Relaxed structures from a DFT study of a free-standing (010) film of 2 cation layers cut from polar orthorhombic (Pmn21) HfO2; indexed on a 3.4 × 5.1 × 3.8 Å cell, bare

They can include metastable forms, forms that only their symmetry keeps from distorting, and reference structures, such as a clean host or a free molecule. Many lattices were held, and may come from another functional. Learned potentials proposed many of the starting structures, and made any amorphous part.

A film (4 Hf and 8 O atoms), relaxed in r2SCAN+rVV10:
12
Lattice="5.0933 0 0 -0.5388 5.0648 0 0 0 18.5" pbc="T T F"
O 1.194 1.218 7.018
O 3.472 3.75 7.018
Hf 2.332 2.485 8.018
Hf -0.484 5.017 8.018
O 3.74 1.219 8.791
O 0.924 3.751 8.791
O 1.193 1.218 9.709
O 3.47 3.75 9.709
Hf -0.215 2.483 10.482
Hf 2.062 5.015 10.482
O 3.739 1.217 11.482
O 0.923 3.75 11.482
